Relaxed structures from a DFT study of P on Ga's site at the As core of the 90° Shockley partial in GaAs (F-43m)

They can include metastable forms and reference structures, such as a clean host or a free molecule. Learned potentials proposed many of the starting structures, and made any amorphous part.

The defect in the perfect supercell (As288Ga287P), relaxed in r2SCAN:
576
Lattice="20.8284 -19.6372 0 20.8284 19.6372 0 0 0 16.0337" pbc="T T T"
As 20.828 -17.183 -0.001
As 16.201 -13.91 -0.001
As 23.143 -13.91 -0.001
Ga 18.515 -13.092 -0.001
Ga 25.457 -13.092 -0.001
As 11.572 -10.637 -0.002
As 18.515 -10.637 -0.001
As 25.458 -10.639 -0.001
Ga 13.886 -9.819 -0.001
Ga 20.828 -9.819 0
Ga 27.77 -9.817 0.004
As 13.885 -7.364 -0.001
As 20.828 -7.364 0
As 27.726 -7.366 0.023
Ga 16.199 -6.545 0
Ga 23.141 -6.545 0.002
Ga 30.03 -6.543 0.036
As 16.198 -4.091 -0.001
As 23.139 -4.09 0.002
As 30.071 -4.081 0.016
As 37.035 -4.08 0.012
Ga 11.57 -3.271 -0.001
Ga 18.512 -3.272 0
Ga 25.451 -3.271 0.006
Ga 32.379 -3.221 0.036
As 25.455 -0.817 0.002
As 32.387 -0.775 0.022
As 39.341 -0.818 -0.002
Ga 20.827 0.001 -0.001
Ga 27.768 0.004 0.005
Ga 34.712 0 0.003
As 6.942 2.457 -0.001
As 27.769 2.457 0.001
As 34.716 2.454 -0.001
Ga 30.084 3.273 0.001
Ga 37.029 3.272 -0.001
As 9.256 5.73 -0.001
As 30.085 5.728 -0.002
Ga 32.4 6.545 -0.001
As 11.563 8.991 0.012
As 13.867 12.287 0.015
Ga 19.671 -16.364 2.004
As 19.671 -13.91 2.004
As 26.613 -13.909 2.004
Ga 15.043 -13.092 2.003
Ga 21.986 -13.092 2.004
As 15.043 -10.637 2.003
As 21.986 -10.637 2.004
As 28.924 -10.637 2.007
Ga 10.415 -9.818 2.003
Ga 17.357 -9.819 2.004
Ga 24.3 -9.819 2.006
Ga 31.234 -9.812 2.019
As 10.414 -7.364 2.002
As 17.357 -7.364 2.004
As 24.284 -7.364 2.014
As 31.232 -7.362 2.023
Ga 12.728 -6.545 2.003
Ga 19.67 -6.545 2.005
Ga 26.59 -6.541 2.028
As 5.785 -4.09 2.001
As 12.728 -4.09 2.003
As 19.669 -4.091 2.004
As 26.604 -4.087 2.014
As 33.551 -4.082 2.023
Ga 8.099 -3.272 2.002
Ga 15.042 -3.272 2.003
Ga 21.983 -3.272 2.007
Ga 28.915 -3.264 2.018
Ga 35.862 -3.267 2.018
As 1.155 -0.819 2.002
As 8.099 -0.817 2.002
As 15.042 -0.817 2.002
As 21.984 -0.818 2.004
As 28.922 -0.81 2.014
As 35.87 -0.815 2.007
Ga 3.469 0 2.002
Ga 10.413 0.002 2.002
Ga 17.355 0.002 2.001
Ga 24.297 0.002 2.006
Ga 31.23 0.021 2.028
Ga 38.186 0 2.005
As 3.47 2.455 2.003
As 10.414 2.458 2.002
As 17.356 2.457 1.997
As 24.299 2.456 2.003
As 31.238 2.47 2.013
As 38.185 2.455 2.004
Ga 5.785 3.273 2.003
Ga 12.729 3.274 2.001
Ga 19.671 3.274 1.999
Ga 26.613 3.275 2.005
Ga 33.558 3.272 2.005
As 12.729 5.729 2.001
As 19.671 5.728 1.995
As 26.614 5.729 2.002
As 33.558 5.727 2.003
Ga 8.099 6.546 2.005
Ga 21.985 6.547 1.997
Ga 28.928 6.546 2.003
Ga 15.038 6.563 1.984
As 15.029 9.031 1.971
As 21.986 9.001 1.994
As 28.929 9.001 2.001
Ga 17.354 9.821 1.983
Ga 24.299 9.819 1.998
As 17.324 12.276 1.971
As 24.298 12.274 1.996
Ga 19.654 13.091 1.984
Ga 26.612 13.092 2
As 19.67 15.545 2.001
Ga 21.985 16.363 2.001
Ga 33.555 -6.545 2.065
As 20.828 -17.182 4.008
Ga 23.142 -16.364 4.008
As 16.2 -13.91 4.008
As 23.142 -13.909 4.008
Ga 18.514 -13.091 4.008
Ga 25.456 -13.091 4.009
As 11.572 -10.636 4.007
As 18.514 -10.637 4.008
As 25.455 -10.637 4.011
Ga 13.886 -9.818 4.008
Ga 20.828 -9.819 4.01
Ga 27.768 -9.817 4.014
As 13.886 -7.364 4.008
As 20.822 -7.364 4.013
As 27.764 -7.362 4.021
Ga 9.256 -6.545 4.006
Ga 16.2 -6.545 4.009
Ga 23.133 -6.544 4.019
Ga 30.077 -6.545 4.026
As 9.256 -4.09 4.006
As 16.198 -4.091 4.008
As 23.137 -4.09 4.013
As 30.082 -4.089 4.015
As 37.029 -4.091 4.01
Ga 4.627 -3.273 4.005
Ga 11.57 -3.271 4.007
Ga 18.512 -3.272 4.008
Ga 25.45 -3.269 4.018
Ga 32.397 -3.265 4.025
As 4.627 -0.818 4.006
As 11.57 -0.817 4.007
As 18.513 -0.817 4.006
As 25.453 -0.815 4.013
As 32.396 -0.811 4.02
As 39.342 -0.818 4.008
Ga 0 0 4.007
Ga 6.941 0.001 4.007
Ga 13.885 0.001 4.006
Ga 20.827 0.001 4.008
Ga 27.766 0.005 4.017
Ga 34.712 0.002 4.013
As 6.942 2.455 4.007
As 13.885 2.456 4.005
As 20.828 2.455 4.003
As 27.769 2.459 4.012
As 34.714 2.456 4.01
Ga 9.256 3.274 4.007
Ga 16.198 3.28 3.997
Ga 23.142 3.274 4.006
Ga 30.082 3.281 4.018
Ga 37.029 3.273 4.009
As 9.257 5.728 4.008
As 16.196 5.737 3.99
As 23.143 5.728 4.002
As 30.084 5.733 4.011
Ga 11.571 6.546 4.006
Ga 18.513 6.549 3.996
Ga 25.457 6.547 4.005
Ga 32.401 6.546 4.008
As 11.572 9 4.01
As 18.51 9.004 3.99
As 25.458 9.001 4.002
Ga 13.886 9.818 4
Ga 20.826 9.819 3.995
Ga 27.772 9.818 4.005
As 13.892 12.269 4.048
As 20.819 12.274 3.989
As 27.771 12.273 4.004
Ga 16.2 13.092 4
Ga 23.136 13.091 3.996
As 23.142 15.546 4.005
Ga 18.515 16.364 4.006
Ga 19.671 -16.364 6.012
As 19.671 -13.91 6.013
As 26.614 -13.909 6.013
Ga 15.043 -13.092 6.013
Ga 21.985 -13.091 6.013
As 15.043 -10.637 6.013
As 21.985 -10.636 6.014
As 28.93 -10.635 6.014
Ga 10.414 -9.819 6.012
Ga 17.358 -9.819 6.013
Ga 24.299 -9.818 6.016
As 10.414 -7.364 6.011
As 17.356 -7.364 6.015
As 24.299 -7.363 6.019
As 31.243 -7.364 6.021
Ga 12.727 -6.545 6.012
Ga 19.669 -6.545 6.018
Ga 26.612 -6.544 6.027
Ga 33.558 -6.546 6.041
As 5.785 -4.09 6.01
As 12.727 -4.09 6.011
As 19.668 -4.09 6.014
As 26.612 -4.089 6.019
As 33.557 -4.092 6.02
Ga 8.099 -3.272 6.011
Ga 15.041 -3.272 6.012
Ga 21.982 -3.271 6.016
Ga 28.927 -3.272 6.019
Ga 35.873 -3.276 6.018
As 1.157 -0.818 6.011
As 8.099 -0.817 6.011
As 15.041 -0.818 6.01
As 21.983 -0.817 6.014
As 28.926 -0.817 6.019
As 35.871 -0.82 6.014
Ga 3.47 0.001 6.011
Ga 10.413 0.001 6.011
Ga 17.355 0.003 6.008
Ga 24.296 0.003 6.017
Ga 31.241 0.001 6.026
Ga 38.184 0 6.013
As 3.471 2.455 6.012
As 10.414 2.455 6.011
As 17.355 2.458 6.003
As 24.298 2.457 6.012
As 31.242 2.456 6.018
As 38.185 2.454 6.012
Ga 5.785 3.274 6.012
Ga 12.728 3.274 6.01
Ga 19.67 3.274 6.006
Ga 26.612 3.276 6.015
Ga 33.556 3.273 6.015
As 12.73 5.728 6.009
As 19.671 5.728 6
As 26.613 5.73 6.011
As 33.557 5.728 6.013
Ga 8.1 6.548 6.013
Ga 15.046 6.542 6.002
Ga 21.985 6.547 6.004
Ga 28.928 6.547 6.016
As 15.048 8.993 5.994
As 21.986 9.001 6
As 28.928 9.002 6.012
Ga 10.417 9.819 6.018
Ga 17.36 9.817 5.999
Ga 24.299 9.82 6.005
As 17.366 12.271 5.994
As 24.296 12.274 6.002
Ga 19.676 13.09 6.001
Ga 26.611 13.092 6.007
As 19.672 15.545 6.008
Ga 21.985 16.364 6.009
As 20.828 -17.183 8.016
Ga 23.142 -16.364 8.016
As 16.2 -13.911 8.017
As 23.143 -13.909 8.017
Ga 18.515 -13.092 8.017
Ga 25.458 -13.09 8.017
As 11.571 -10.638 8.017
As 18.515 -10.637 8.018
As 25.459 -10.636 8.018
Ga 13.885 -9.819 8.017
Ga 20.83 -9.818 8.019
Ga 27.773 -9.817 8.019
As 13.884 -7.364 8.017
As 20.831 -7.363 8.021
As 27.779 -7.363 8.027
Ga 9.255 -6.545 8.014
Ga 16.197 -6.546 8.018
Ga 23.147 -6.545 8.025
Ga 30.096 -6.548 8.028
As 9.256 -4.09 8.015
As 16.198 -4.091 8.017
As 23.14 -4.09 8.02
As 30.087 -4.092 8.02
As 37.028 -4.098 8.018
Ga 4.628 -3.272 8.014
Ga 11.57 -3.272 8.016
Ga 18.511 -3.271 8.017
Ga 25.454 -3.272 8.021
Ga 32.405 -3.282 8.028
As 4.628 -0.817 8.015
As 11.57 -0.817 8.016
As 18.511 -0.816 8.014
As 25.455 -0.817 8.021
As 32.401 -0.825 8.027
As 39.342 -0.821 8.015
Ga -0.001 -0.001 8.015
Ga 6.942 0.002 8.015
Ga 13.884 0.001 8.015
Ga 20.825 0.003 8.016
Ga 27.769 0.003 8.021
Ga 34.714 -0.002 8.019
As 6.943 2.456 8.016
As 13.886 2.455 8.013
As 20.826 2.457 8.012
As 27.77 2.456 8.019
As 34.714 2.453 8.018
Ga 9.257 3.275 8.015
Ga 16.201 3.273 8.01
Ga 23.14 3.276 8.015
Ga 30.087 3.268 8.024
Ga 37.028 3.272 8.017
As 9.259 5.729 8.015
As 16.203 5.725 8.006
As 23.141 5.73 8.011
As 30.086 5.724 8.02
Ga 18.516 6.544 8.005
Ga 25.455 6.548 8.014
Ga 32.4 6.544 8.018
Ga 11.574 6.55 8.013
As 11.578 9.003 8.018
As 18.522 8.995 7.999
As 25.455 9.003 8.011
Ga 13.899 9.816 8.001
Ga 20.831 9.818 8.004
Ga 27.769 9.821 8.014
As 13.897 12.266 8.019
As 20.832 12.272 8.006
As 27.769 12.275 8.012
Ga 16.207 13.08 8.001
Ga 23.144 13.091 8.009
As 23.143 15.546 8.012
Ga 18.511 16.361 8.013
Ga 19.671 -16.365 10.02
As 19.672 -13.91 10.021
As 26.616 -13.908 10.021
Ga 15.042 -13.094 10.021
Ga 21.987 -13.09 10.022
As 15.042 -10.639 10.021
As 21.989 -10.635 10.023
As 28.933 -10.635 10.02
Ga 10.413 -9.818 10.02
Ga 17.356 -9.819 10.021
Ga 24.305 -9.817 10.024
As 10.412 -7.364 10.019
As 17.355 -7.365 10.021
As 24.312 -7.362 10.03
As 31.294 -7.362 10.007
Ga 12.726 -6.545 10.02
Ga 19.669 -6.545 10.022
Ga 26.631 -6.545 10.036
As 5.785 -4.089 10.018
As 12.727 -4.091 10.02
As 19.669 -4.09 10.021
As 26.611 -4.09 10.026
As 33.572 -4.14 10.007
Ga 8.099 -3.271 10.019
Ga 15.041 -3.272 10.02
Ga 21.982 -3.271 10.023
Ga 28.922 -3.268 10.014
Ga 35.868 -3.278 10.026
As 1.155 -0.819 10.02
As 8.099 -0.816 10.02
As 15.041 -0.818 10.019
As 21.983 -0.816 10.021
As 28.927 -0.816 10.026
As 35.872 -0.823 10.02
Ga 3.469 0.001 10.02
Ga 10.413 0.003 10.02
Ga 17.355 0.001 10.019
Ga 24.296 0.002 10.022
Ga 31.248 -0.017 10.036
Ga 38.185 -0.003 10.02
As 31.245 2.442 10.03
As 3.471 2.456 10.02
As 10.414 2.458 10.02
As 17.356 2.455 10.015
As 24.297 2.457 10.019
As 38.185 2.452 10.021
Ga 5.785 3.275 10.02
Ga 12.729 3.275 10.017
Ga 19.67 3.275 10.017
Ga 26.611 3.275 10.021
Ga 33.557 3.267 10.024
As 12.733 5.727 10.014
As 19.671 5.729 10.013
As 26.612 5.729 10.018
As 33.557 5.723 10.022
Ga 8.102 6.548 10.02
Ga 21.984 6.547 10.015
Ga 28.927 6.547 10.02
Ga 15.047 6.55 10.009
As 15.052 8.997 10
As 21.985 9.001 10.012
As 28.927 9.002 10.018
Ga 10.418 9.823 10.026
Ga 17.36 9.817 9.996
Ga 24.298 9.82 10.016
As 17.364 12.266 10
As 24.3 12.274 10.015
Ga 19.669 13.087 10.009
Ga 26.614 13.093 10.018
As 19.674 15.542 10.014
Ga 21.985 16.364 10.017
Ga 33.656 -6.615 10.096
As 20.827 -17.185 12.024
Ga 23.142 -16.363 12.025
As 16.199 -13.915 12.025
As 23.146 -13.908 12.025
Ga 18.513 -13.094 12.025
Ga 25.461 -13.088 12.025
As 11.571 -10.637 12.024
As 18.514 -10.639 12.025
As 25.465 -10.632 12.029
Ga 13.885 -9.819 12.024
Ga 20.828 -9.819 12.026
Ga 27.783 -9.815 12.024
As 13.884 -7.364 12.024
As 20.827 -7.364 12.026
As 27.806 -7.36 12.047
Ga 9.256 -6.545 12.024
Ga 16.198 -6.545 12.025
Ga 23.14 -6.545 12.027
Ga 30.126 -6.52 11.977
As 9.256 -4.09 12.024
As 16.198 -4.091 12.025
As 23.14 -4.09 12.027
As 30.068 -4.079 12.029
As 37.038 -4.141 12
Ga 4.628 -3.271 12.023
Ga 11.57 -3.272 12.024
Ga 18.512 -3.271 12.025
Ga 25.453 -3.27 12.028
Ga 32.389 -3.32 11.976
As 32.408 -0.853 12.046
As 4.629 -0.816 12.023
As 11.57 -0.817 12.024
As 18.512 -0.817 12.024
As 25.454 -0.816 12.027
As 39.338 -0.828 12.023
Ga 6.943 0.003 12.024
Ga 13.884 0.001 12.023
Ga 20.826 0.002 12.024
Ga 27.767 0.002 12.028
Ga 34.715 -0.013 12.024
As 34.712 2.444 12.028
As 6.945 2.459 12.024
As 13.886 2.455 12.021
As 20.827 2.456 12.022
As 27.769 2.457 12.025
Ga 9.259 3.28 12.024
Ga 16.2 3.275 12.019
Ga 23.14 3.275 12.023
Ga 30.084 3.274 12.025
Ga 37.026 3.267 12.025
As 9.265 5.737 12.023
As 16.201 5.727 12.013
As 23.141 5.729 12.02
As 30.085 5.728 12.024
Ga 25.455 6.547 12.022
Ga 32.399 6.545 12.024
Ga 11.581 6.557 12.016
Ga 18.514 6.551 12.016
As 11.622 9.009 12
As 18.511 9.004 12.012
As 25.456 9.002 12.02
Ga 20.824 9.818 12.016
Ga 27.77 9.82 12.023
Ga 13.918 9.941 11.966
As 20.83 12.273 12.013
As 27.77 12.274 12.022
Ga 16.096 13.021 11.966
Ga 23.142 13.092 12.018
As 23.143 15.547 12.021
Ga 18.508 16.352 12.016
Ga 20.824 19.634 12.024
As 13.785 12.344 12.21
Ga 19.666 -16.372 14.028
As 19.669 -13.915 14.029
As 26.625 -13.897 14.029
Ga 15.043 -13.093 14.028
Ga 21.984 -13.094 14.029
As 15.043 -10.638 14.028
As 21.985 -10.638 14.03
As 28.956 -10.605 14.031
Ga 10.414 -9.818 14.028
Ga 17.357 -9.819 14.029
Ga 24.3 -9.819 14.03
As 10.414 -7.364 14.028
As 17.356 -7.364 14.029
As 24.298 -7.364 14.029
Ga 12.728 -6.545 14.028
Ga 19.67 -6.545 14.03
Ga 26.611 -6.543 14.035
As 5.785 -4.09 14.027
As 12.727 -4.09 14.028
As 19.669 -4.091 14.029
As 26.608 -4.089 14.034
Ga 8.099 -3.272 14.028
Ga 15.041 -3.272 14.029
Ga 21.983 -3.272 14.031
Ga 28.918 -3.266 14.048
Ga 35.921 -3.322 14.01
As 35.85 -0.855 14.03
As 1.157 -0.817 14.027
As 8.099 -0.817 14.028
As 15.042 -0.817 14.028
As 21.983 -0.817 14.029
As 28.924 -0.814 14.033
Ga 3.472 0.004 14.027
Ga 10.413 0.002 14.028
Ga 17.355 0.003 14.028
Ga 24.297 0.002 14.031
Ga 31.239 0.001 14.035
Ga 38.173 -0.019 14.027
As 38.178 2.44 14.029
As 3.475 2.46 14.028
As 10.414 2.457 14.027
As 17.356 2.457 14.025
As 24.298 2.456 14.028
As 31.241 2.455 14.028
Ga 5.791 3.281 14.028
Ga 12.729 3.275 14.025
Ga 19.67 3.275 14.025
Ga 26.612 3.275 14.029
Ga 33.556 3.271 14.029
As 12.731 5.73 14.021
As 19.671 5.729 14.021
As 26.613 5.729 14.027
As 33.557 5.726 14.029
Ga 21.984 6.547 14.024
Ga 28.928 6.546 14.028
Ga 8.114 6.565 14.027
Ga 15.044 6.556 14.012
As 15.039 9.008 13.968
As 21.985 9.001 14.02
As 28.928 9.001 14.027
Ga 10.477 9.788 14.01
Ga 17.352 9.823 14.021
Ga 24.298 9.819 14.024
As 17.35 12.275 13.968
As 24.298 12.274 14.024
Ga 19.663 13.088 14.012
Ga 26.612 13.092 14.026
As 19.672 15.544 14.021
Ga 21.985 16.365 14.025
As 31.233 -7.35 14.057
As 33.541 -4.086 14.057
P 32.933 -6.104 15.109
Ga 23.142 -16.364 16.032
Ga 9.256 -6.545 16.032
As 9.256 -4.09 16.032
Ga 4.627 -3.272 16.031
As 4.627 -0.817 16.032
As 11.571 -0.817 16.032
As 18.513 -0.817 16.032
Ga -0.001 0.001 16.031
Ga 6.941 0.001 16.032
Ga 13.885 0.002 16.031
As 13.885 2.457 16.03
As 20.828 2.455 16.029
Ga 9.256 3.274 16.031
Ga 16.198 3.279 16.027
Ga 23.142 3.274 16.032
As 16.197 5.735 16.02
As 23.143 5.728 16.028
Ga 11.573 6.534 16.028
Ga 18.514 6.547 16.024
Ga 25.456 6.547 16.03
As 18.515 9.001 16.019
As 25.457 9.001 16.028
Ga 13.87 9.788 15.963
Ga 20.828 9.819 16.024
Ga 27.771 9.819 16.031
As 20.821 12.274 16.019
As 27.771 12.274 16.03
Ga 16.224 13.117 15.963
Ga 23.137 13.092 16.026
As 23.141 15.546 16.029
Ga 18.526 16.367 16.028
